Relaxed structures from a DFT study of atomic H adsorbed on Rh(111) precovered with 6.0 H per nm²

They can include metastable forms and reference structures, such as a clean host or a free molecule. Learned potentials proposed many of the starting structures, and made any amorphous part.

A slab (H7Rh64), relaxed in rev-vdW-DF2 with the first 32 atoms held:
71
Lattice="10.7803 0 0 -5.3901 9.336 0 0 0 20" pbc="T T F"
Rh 0 1.556 6
Rh 2.695 1.556 6
Rh 5.39 1.556 6
Rh 8.085 1.556 6
Rh -1.347 3.89 6
Rh 1.347 3.89 6
Rh 4.043 3.89 6
Rh 6.738 3.89 6
Rh -2.695 6.224 6
Rh 0 6.224 6
Rh 2.695 6.224 6
Rh 5.39 6.224 6
Rh -4.043 8.558 6
Rh -1.348 8.558 6
Rh 1.348 8.558 6
Rh 4.043 8.558 6
Rh 1.347 0.778 8.2
Rh 4.043 0.778 8.2
Rh 6.738 0.778 8.2
Rh 9.433 0.778 8.2
Rh 0 3.112 8.2
Rh 2.695 3.112 8.2
Rh 5.39 3.112 8.2
Rh 8.085 3.112 8.2
Rh -1.347 5.446 8.2
Rh 1.347 5.446 8.2
Rh 4.043 5.446 8.2
Rh 6.738 5.446 8.2
Rh -2.695 7.78 8.2
Rh 0 7.78 8.2
Rh 2.695 7.78 8.2
Rh 5.39 7.78 8.2
Rh 2.691 0.001 10.366
Rh 5.387 0.001 10.369
Rh 8.085 0 10.366
Rh 10.777 0.002 10.376
Rh 1.345 2.331 10.367
Rh 4.041 2.335 10.364
Rh 6.735 2.335 10.363
Rh 9.432 2.333 10.366
Rh -2.696 4.67 10.366
Rh -0.003 4.671 10.371
Rh 2.69 4.67 10.367
Rh 5.388 4.668 10.364
Rh -1.35 7.003 10.366
Rh 1.344 7.002 10.366
Rh 4.043 7.007 10.365
Rh 6.733 7.006 10.363
Rh 2.694 1.575 12.541
Rh 8.063 1.579 12.544
Rh 6.743 3.903 12.549
Rh 2.703 6.236 12.546
Rh 5.381 6.21 12.541
Rh -0.013 1.604 12.582
Rh 5.381 1.559 12.577
Rh -1.37 3.878 12.552
Rh 1.353 3.875 12.552
Rh 4.019 3.904 12.553
Rh -2.724 6.239 12.55
Rh -0.009 6.24 12.581
Rh -4.013 8.542 12.581
Rh 3.999 8.547 12.584
Rh -1.366 8.558 12.56
Rh 1.348 8.556 12.562
H 1.355 0.808 13.533
H 9.391 0.808 13.539
H 5.37 3.15 13.545
H -1.386 5.459 13.536
H 1.355 5.453 13.534
H 5.373 7.75 13.534
H 0.006 9.314 13.549

A slab (H7Rh64), relaxed in rev-vdW-DF2 with the first 32 atoms held:
71
Lattice="10.7803 0 0 -5.3901 9.336 0 0 0 20" pbc="T T F"
Rh 0 1.556 6
Rh 2.695 1.556 6
Rh 5.39 1.556 6
Rh 8.085 1.556 6
Rh -1.347 3.89 6
Rh 1.347 3.89 6
Rh 4.043 3.89 6
Rh 6.738 3.89 6
Rh -2.695 6.224 6
Rh 0 6.224 6
Rh 2.695 6.224 6
Rh 5.39 6.224 6
Rh -4.043 8.558 6
Rh -1.348 8.558 6
Rh 1.348 8.558 6
Rh 4.043 8.558 6
Rh 1.347 0.778 8.2
Rh 4.043 0.778 8.2
Rh 6.738 0.778 8.2
Rh 9.433 0.778 8.2
Rh 0 3.112 8.2
Rh 2.695 3.112 8.2
Rh 5.39 3.112 8.2
Rh 8.085 3.112 8.2
Rh -1.347 5.446 8.2
Rh 1.347 5.446 8.2
Rh 4.043 5.446 8.2
Rh 6.738 5.446 8.2
Rh -2.695 7.78 8.2
Rh 0 7.78 8.2
Rh 2.695 7.78 8.2
Rh 5.39 7.78 8.2
Rh 0.002 0.004 10.365
Rh 2.691 0 10.371
Rh 5.386 -0.001 10.356
Rh 8.086 0.002 10.364
Rh -1.349 2.339 10.373
Rh 1.343 2.336 10.371
Rh 4.037 2.334 10.358
Rh 6.742 2.339 10.367
Rh -2.695 4.672 10.379
Rh -0.008 4.669 10.375
Rh 2.689 4.669 10.356
Rh 5.394 4.673 10.366
Rh -4.04 7.003 10.373
Rh -1.353 6.998 10.374
Rh 1.342 7.002 10.364
Rh 4.043 7.005 10.363
Rh 8.059 1.532 12.548
Rh 5.369 1.554 12.518
Rh 4.021 3.886 12.519
Rh 2.688 6.199 12.545
Rh 1.313 8.577 12.547
Rh 4.043 8.569 12.547
Rh -0.023 1.545 12.578
Rh 2.726 1.578 12.557
Rh -1.347 3.887 12.612
Rh 1.379 3.911 12.552
Rh 6.681 3.872 12.58
Rh -2.709 6.242 12.612
Rh 0.021 6.243 12.553
Rh 5.343 6.231 12.554
Rh -4.076 8.564 12.574
Rh -1.319 8.583 12.552
H 1.329 0.787 13.541
H 0.011 3.116 13.548
H 8.044 3.088 13.543
H 6.677 5.452 13.547
H -2.7 7.811 13.544
H 2.67 7.783 13.514
H -1.336 5.466 13.555

A slab (H7Rh64), relaxed in rev-vdW-DF2 with the first 32 atoms held:
71
Lattice="10.7803 0 0 -5.3901 9.336 0 0 0 20" pbc="T T F"
Rh 0 1.556 6
Rh 2.695 1.556 6
Rh 5.39 1.556 6
Rh 8.085 1.556 6
Rh -1.347 3.89 6
Rh 1.347 3.89 6
Rh 4.043 3.89 6
Rh 6.738 3.89 6
Rh -2.695 6.224 6
Rh 0 6.224 6
Rh 2.695 6.224 6
Rh 5.39 6.224 6
Rh -4.043 8.558 6
Rh -1.348 8.558 6
Rh 1.348 8.558 6
Rh 4.043 8.558 6
Rh 1.347 0.778 8.2
Rh 4.043 0.778 8.2
Rh 6.738 0.778 8.2
Rh 9.433 0.778 8.2
Rh 0 3.112 8.2
Rh 2.695 3.112 8.2
Rh 5.39 3.112 8.2
Rh 8.085 3.112 8.2
Rh -1.347 5.446 8.2
Rh 1.347 5.446 8.2
Rh 4.043 5.446 8.2
Rh 6.738 5.446 8.2
Rh -2.695 7.78 8.2
Rh 0 7.78 8.2
Rh 2.695 7.78 8.2
Rh 5.39 7.78 8.2
Rh -0.001 0.001 10.368
Rh 2.693 0.002 10.367
Rh -1.348 2.338 10.359
Rh 1.349 2.338 10.368
Rh 4.036 2.337 10.371
Rh 6.736 2.336 10.357
Rh -2.697 4.67 10.37
Rh 0 4.672 10.37
Rh 2.692 4.671 10.373
Rh 5.385 4.671 10.366
Rh -1.348 6.998 10.364
Rh 1.344 7.001 10.372
Rh 4.037 7.004 10.364
Rh 6.736 7.003 10.365
Rh -0.003 9.335 10.367
Rh 2.691 9.334 10.365
Rh 8.067 1.581 12.519
Rh 5.361 6.228 12.544
Rh -1.354 8.546 12.546
Rh -0.024 1.581 12.555
Rh 2.679 1.55 12.574
Rh 5.42 1.566 12.551
Rh -1.357 3.854 12.554
Rh 1.323 3.88 12.581
Rh 4.061 3.905 12.556
Rh 6.719 3.861 12.55
Rh 2.711 6.229 12.58
Rh -2.714 6.253 12.579
Rh -0.023 6.252 12.574
Rh -4.04 8.558 12.564
Rh 1.327 8.59 12.558
Rh 4.039 8.572 12.574
H 0.02 0.018 13.547
H 4.049 0.774 13.528
H 2.679 3.114 13.542
H 6.697 5.443 13.528
H -1.368 5.461 13.538
H 1.333 5.46 13.538
H 2.673 7.8 13.553

A slab (H7Rh64), relaxed in rev-vdW-DF2 with the first 32 atoms held:
71
Lattice="10.7803 0 0 -5.3901 9.336 0 0 0 20" pbc="T T F"
Rh 0 1.556 6
Rh 2.695 1.556 6
Rh 5.39 1.556 6
Rh 8.085 1.556 6
Rh -1.347 3.89 6
Rh 1.347 3.89 6
Rh 4.043 3.89 6
Rh 6.738 3.89 6
Rh -2.695 6.224 6
Rh 0 6.224 6
Rh 2.695 6.224 6
Rh 5.39 6.224 6
Rh -4.043 8.558 6
Rh -1.348 8.558 6
Rh 1.348 8.558 6
Rh 4.043 8.558 6
Rh 1.347 0.778 8.2
Rh 4.043 0.778 8.2
Rh 6.738 0.778 8.2
Rh 9.433 0.778 8.2
Rh 0 3.112 8.2
Rh 2.695 3.112 8.2
Rh 5.39 3.112 8.2
Rh 8.085 3.112 8.2
Rh -1.347 5.446 8.2
Rh 1.347 5.446 8.2
Rh 4.043 5.446 8.2
Rh 6.738 5.446 8.2
Rh -2.695 7.78 8.2
Rh 0 7.78 8.2
Rh 2.695 7.78 8.2
Rh 5.39 7.78 8.2
Rh 5.389 -0.001 10.363
Rh 8.084 0.001 10.37
Rh -1.349 2.337 10.366
Rh 1.342 2.335 10.365
Rh 4.04 2.335 10.356
Rh 6.74 2.336 10.365
Rh -2.695 4.673 10.374
Rh -0.006 4.672 10.372
Rh 2.691 4.671 10.356
Rh 5.394 4.676 10.367
Rh -4.043 7.001 10.375
Rh -1.352 7 10.375
Rh 1.345 7.005 10.367
Rh 4.044 7.004 10.371
Rh -2.698 9.331 10.366
Rh 5.388 9.331 10.365
Rh -0.007 1.545 12.544
Rh 2.698 1.57 12.527
Rh 5.349 1.582 12.546
Rh 4.022 3.89 12.518
Rh 6.714 3.871 12.548
Rh 2.675 6.191 12.546
Rh -1.344 8.588 12.549
Rh 8.085 1.584 12.552
Rh -1.364 3.873 12.583
Rh 1.379 3.893 12.553
Rh -2.694 6.225 12.619
Rh 0.018 6.237 12.553
Rh 5.35 6.204 12.586
Rh -4.053 8.607 12.575
Rh 1.309 8.554 12.576
Rh 4.032 8.584 12.578
H 6.699 0.805 13.525
H 0.004 3.099 13.533
H -2.695 7.825 13.547
H 2.658 7.765 13.529
H 5.362 7.818 13.547
H -1.341 5.444 13.556
H 6.703 5.423 13.553
